Relaxed structures from a DFT study of atomic Si adsorbed on Si-terminated NiSi2(111)

They can include metastable forms and reference structures, such as a clean host or a free molecule. Learned potentials proposed many of the starting structures, and made any amorphous part.

A slab (Ni36Si73), relaxed in rev-vdW-DF2 with the first 54 atoms held:
109
Lattice="11.5344 0 0 -5.7672 9.9891 0 0 0 25" pbc="T T F"
Si 0 2.22 6
Si 3.845 2.22 6
Si 7.69 2.22 6
Si -1.922 5.55 6
Si 1.922 5.55 6
Si 5.767 5.55 6
Si -3.845 8.879 6
Si 0 8.879 6
Si 3.845 8.879 6
Ni 1.922 1.11 6.785
Ni 5.767 1.11 6.785
Ni 9.612 1.11 6.785
Ni 0 4.44 6.785
Ni 3.845 4.44 6.785
Ni 7.69 4.44 6.785
Ni -1.922 7.769 6.785
Ni 1.922 7.769 6.785
Ni 5.767 7.769 6.785
Si 0 0 7.57
Si 3.845 0 7.57
Si 7.69 0 7.57
Si -1.922 3.33 7.57
Si 1.922 3.33 7.57
Si 5.767 3.33 7.57
Si -3.845 6.659 7.57
Si 0 6.659 7.57
Si 3.845 6.659 7.57
Si 1.922 1.11 9.139
Si 5.767 1.11 9.139
Si 9.612 1.11 9.139
Si 0 4.44 9.139
Si 3.845 4.44 9.139
Si 7.69 4.44 9.139
Si -1.922 7.769 9.139
Si 1.922 7.769 9.139
Si 5.767 7.769 9.139
Ni 0 0 9.924
Ni 3.845 0 9.924
Ni 7.69 0 9.924
Ni -1.922 3.33 9.924
Ni 1.922 3.33 9.924
Ni 5.767 3.33 9.924
Ni -3.845 6.659 9.924
Ni 0 6.659 9.924
Ni 3.845 6.659 9.924
Si 0 2.22 10.709
Si 3.845 2.22 10.709
Si 7.69 2.22 10.709
Si -1.922 5.55 10.709
Si 1.922 5.55 10.709
Si 5.767 5.55 10.709
Si -3.845 8.879 10.709
Si 0 8.879 10.709
Si 3.845 8.879 10.709
Si -1.9 3.308 12.275
Si 1.962 3.306 12.275
Si 5.799 3.31 12.283
Si -3.827 6.649 12.27
Si 3.888 6.65 12.27
Si 0.03 6.651 12.275
Si -5.737 9.957 12.27
Si -1.889 9.972 12.283
Si 1.951 9.972 12.282
Ni 0.032 2.171 13.03
Ni -1.918 5.547 13.032
Ni 1.98 5.546 13.03
Ni 3.878 2.2 13.066
Ni 7.723 2.201 13.067
Ni 5.8 5.529 13.079
Ni -3.811 8.861 13.079
Ni 0.033 8.859 13.067
Ni 3.875 8.862 13.079
Si 0.032 4.421 13.698
Si 1.955 1.093 13.879
Si 5.803 1.089 13.878
Si 9.649 1.091 13.882
Si 3.875 4.419 13.879
Si 7.726 4.419 13.882
Si -1.887 7.747 13.882
Si 1.957 7.746 13.882
Si 5.8 7.75 13.88
Si 0.053 2.176 15.421
Si -1.881 5.526 15.423
Si 1.987 5.526 15.421
Si 3.901 2.187 15.465
Si 7.74 2.186 15.466
Si 5.819 5.51 15.471
Si -3.784 8.854 15.471
Si 0.054 8.852 15.466
Si 3.888 8.854 15.47
Ni 0.052 4.409 15.89
Ni 1.976 1.095 16.194
Ni 5.821 1.079 16.177
Ni 9.666 1.094 16.196
Ni 3.885 4.401 16.194
Ni 7.754 4.4 16.197
Ni -1.856 7.733 16.197
Ni 1.963 7.731 16.196
Ni 5.82 7.739 16.184
Si 5.817 3.303 16.913
Si -3.778 6.621 16.91
Si 3.88 6.62 16.91
Si -5.716 9.979 16.91
Si -1.874 9.96 16.913
Si 1.976 9.958 16.918
Si -1.768 3.359 17.012
Si 1.867 3.361 17.014
Si 0.052 6.511 17.012
Si 0.042 4.415 18.373

A slab (Ni36Si73), relaxed in rev-vdW-DF2 with the first 54 atoms held:
109
Lattice="11.5344 0 0 -5.7672 9.9891 0 0 0 25" pbc="T T F"
Si 0 2.22 6
Si 3.845 2.22 6
Si 7.69 2.22 6
Si -1.922 5.55 6
Si 1.922 5.55 6
Si 5.767 5.55 6
Si -3.845 8.879 6
Si 0 8.879 6
Si 3.845 8.879 6
Ni 1.922 1.11 6.785
Ni 5.767 1.11 6.785
Ni 9.612 1.11 6.785
Ni 0 4.44 6.785
Ni 3.845 4.44 6.785
Ni 7.69 4.44 6.785
Ni -1.922 7.769 6.785
Ni 1.922 7.769 6.785
Ni 5.767 7.769 6.785
Si 0 0 7.57
Si 3.845 0 7.57
Si 7.69 0 7.57
Si -1.922 3.33 7.57
Si 1.922 3.33 7.57
Si 5.767 3.33 7.57
Si -3.845 6.659 7.57
Si 0 6.659 7.57
Si 3.845 6.659 7.57
Si 1.922 1.11 9.139
Si 5.767 1.11 9.139
Si 9.612 1.11 9.139
Si 0 4.44 9.139
Si 3.845 4.44 9.139
Si 7.69 4.44 9.139
Si -1.922 7.769 9.139
Si 1.922 7.769 9.139
Si 5.767 7.769 9.139
Ni 0 0 9.924
Ni 3.845 0 9.924
Ni 7.69 0 9.924
Ni -1.922 3.33 9.924
Ni 1.922 3.33 9.924
Ni 5.767 3.33 9.924
Ni -3.845 6.659 9.924
Ni 0 6.659 9.924
Ni 3.845 6.659 9.924
Si 0 2.22 10.709
Si 3.845 2.22 10.709
Si 7.69 2.22 10.709
Si -1.922 5.55 10.709
Si 1.922 5.55 10.709
Si 5.767 5.55 10.709
Si -3.845 8.879 10.709
Si 0 8.879 10.709
Si 3.845 8.879 10.709
Si -1.891 3.311 12.27
Si 1.961 3.316 12.269
Si 5.805 3.324 12.272
Si -3.821 6.629 12.272
Si 0.026 6.641 12.276
Si 3.86 6.651 12.282
Si -5.736 9.961 12.269
Si -1.881 9.965 12.27
Si 1.951 9.976 12.276
Ni 0.042 2.196 13.038
Ni 3.897 2.21 13.043
Ni -3.811 8.839 13.043
Ni 7.73 2.212 13.072
Ni -1.895 5.518 13.072
Ni 1.941 5.519 13.078
Ni 5.777 5.544 13.084
Ni 0.035 8.859 13.068
Ni 3.88 8.878 13.078
Si 1.993 1.069 13.779
Si 5.812 1.089 13.851
Si 9.646 1.102 13.861
Si 0.024 4.414 13.861
Si 3.863 4.415 13.878
Si 7.701 4.433 13.862
Si -1.881 7.74 13.852
Si 1.961 7.747 13.854
Si 5.798 7.766 13.878
Si 0.124 2.149 15.357
Si 3.943 2.183 15.416
Si -3.763 8.813 15.416
Si 7.744 2.207 15.453
Si -1.884 5.51 15.453
Si 1.933 5.5 15.469
Si 5.764 5.552 15.463
Si 0.063 8.843 15.458
Si 3.893 8.895 15.469
Ni 2.05 1.037 16.055
Ni 5.854 1.078 16.163
Ni 9.711 1.15 16.179
Ni 0.014 4.334 16.179
Ni 3.855 4.401 16.194
Ni 7.655 4.46 16.169
Ni -1.85 7.71 16.163
Ni 1.982 7.735 16.155
Ni 5.807 7.78 16.194
Si 0.102 0.025 16.922
Si 1.951 3.229 16.921
Si 5.78 3.295 16.91
Si 0.058 6.604 16.916
Si 3.887 6.635 16.901
Si -3.808 6.666 16.91
Si -1.849 9.947 16.883
Si 2 9.967 16.916
Si 9.47 3.412 16.987
Si -0.285 2.383 18.098
